Relaxed surfaces of CsTaO3 (Fd-3m)

Miller indices refer to the conventional cell with roughly a = 10.8 Å. A slab's termination, or an adsorbate's site, needn't be the most stable one. Unless it was free, the lattice is the bulk crystal's, which may come from another functional.

A (100) slab (12 Cs, 36 O and 12 Ta atoms), relaxed in r2SCAN+rVV10 with the first 26 atoms held:
60
Lattice="7.6504 0 0 0 7.6504 0 0 0 32.6089" pbc="T T F"
O 1.913 3.825 12.848
O 4.356 2.444 13.6
O 7.119 2.444 13.6
O 4.356 5.206 13.6
O 7.119 5.206 13.6
O 5.738 0 14.351
Cs 1.913 1.913 14.952
Ta 5.738 1.913 14.952
Cs 1.913 5.738 14.952
Ta 5.738 5.738 14.952
O 5.738 3.825 15.553
O 4.356 1.381 16.304
O 7.119 1.381 16.304
O 4.356 6.269 16.304
O 7.119 6.269 16.304
O 1.913 0 17.056
Ta 0 0 17.657
Ta 3.825 0 17.657
Cs 0 3.825 17.657
Cs 3.825 3.825 17.657
O 5.738 0 18.258
O 0.531 1.381 19.009
O 3.294 1.381 19.009
O 0.531 6.269 19.009
O 3.294 6.269 19.009
O 1.913 3.825 19.761
O 3.347 1.574 8.248
O 0.478 6.076 8.248
Cs 6.04 1.998 8.935
Cs 5.435 5.653 8.935
O 1.913 3.825 9.014
Ta 2.276 1.991 9.621
Ta 1.549 5.659 9.621
O 1.913 0 9.992
O 3.547 2.381 10.899
O 0.526 2.46 10.89
O 3.3 5.191 10.89
O 0.278 5.269 10.899
O 5.738 3.825 11.592
Cs 7.616 0.028 12.223
Ta 7.614 3.739 12.247
Ta 3.861 3.911 12.247
Cs 3.859 7.623 12.223
Ta 1.998 1.876 20.361
Cs 5.71 1.878 20.385
Ta 1.827 5.774 20.361
Cs 5.765 5.772 20.385
O 1.913 0 21.017
O 0.468 2.19 21.709
O 3.278 2.438 21.719
O 0.547 5.212 21.719
O 3.357 5.46 21.709
O 5.738 3.825 22.617
Ta 0.078 3.462 22.988
Ta 3.747 4.188 22.988
O 1.913 3.825 23.595
Cs 3.74 0.303 23.674
Cs 0.085 7.348 23.674
O 7.312 2.391 24.36
O 4.163 5.26 24.36
